Relaxed point defects in MoNi2Rh (Pmm2)

Each is one defect in a periodic cell, named by the atoms that it adds and removes. Nearby atoms may have rearranged, and its site needn't be the most stable one. Unless it was free, the lattice is the bulk crystal's, which may come from another functional.

One interstitial Ne atom (Mo16NeNi32Rh16), relaxed in r2SCAN with the lattice free:
65
Lattice="-8.4223 -5.3076 -0.0001 -8.4223 5.3076 -0.0001 -0.0001 5.3076 -9.1327" pbc="T T T"
Ni -8.407 2.654 -9.112
Mo -16.785 5.308 -9.12
Mo -12.618 5.308 -9.1
Mo -8.451 5.308 -9.12
Ni -8.407 7.961 -9.112
Ni -12.618 2.652 -8.974
Ni -4.195 2.656 -8.974
Mo -4.196 5.308 -9.023
Mo -10.489 2.646 -7.685
Mo -6.324 2.662 -7.686
Mo -10.489 7.969 -7.685
Mo -6.324 7.953 -7.686
Ni -14.711 5.308 -7.631
Ni -10.525 5.308 -7.631
Ni -6.344 5.308 -7.627
Ni -2.047 5.308 -7.627
Ni -8.396 1.309 -6.929
Ni -12.618 3.962 -6.903
Ni -8.417 3.998 -6.929
Ni -4.196 4.005 -6.901
Ni -8.417 6.617 -6.929
Ni -4.196 6.61 -6.901
Ni -12.618 6.653 -6.903
Ni -8.396 9.306 -6.929
Rh -10.513 1.337 -5.391
Rh -6.314 1.344 -5.39
Rh -14.737 3.963 -5.39
Rh -10.499 3.963 -5.389
Rh -6.3 3.97 -5.391
Rh -2.091 3.97 -5.391
Rh -6.3 6.645 -5.391
Rh -10.499 6.652 -5.389
Mo -12.618 5.308 -4.854
Mo -8.435 0 -4.582
Ni -8.407 2.654 -4.591
Mo -8.378 5.308 -4.582
Mo -4.195 5.308 -4.586
Ni -8.407 7.961 -4.591
Ni -4.195 2.649 -4.531
Ni -12.618 2.658 -4.531
Ni -10.461 0 -3.095
Ni -6.507 0 -3.139
Mo -14.751 2.637 -3.124
Mo -10.484 2.637 -3.124
Mo -6.329 2.67 -3.124
Mo -2.062 2.67 -3.124
Ni -10.307 5.308 -3.139
Ni -6.353 5.308 -3.095
Ne -4.196 0 -2.525
Ni -12.618 -1.132 -2.407
Ni -12.618 1.132 -2.407
Ni -8.427 -1.324 -2.334
Ni -8.427 1.324 -2.334
Ni -8.386 3.984 -2.335
Ni -8.386 6.631 -2.335
Ni -4.195 2.01 -2.101
Ni -12.618 3.298 -2.101
Rh -10.548 -1.345 -0.827
Rh -6.327 -1.32 -0.787
Rh -14.688 1.345 -0.827
Rh -10.548 1.345 -0.827
Rh -6.327 1.32 -0.787
Rh -2.064 1.32 -0.787
Rh -10.486 3.987 -0.787
Rh -6.265 3.963 -0.827
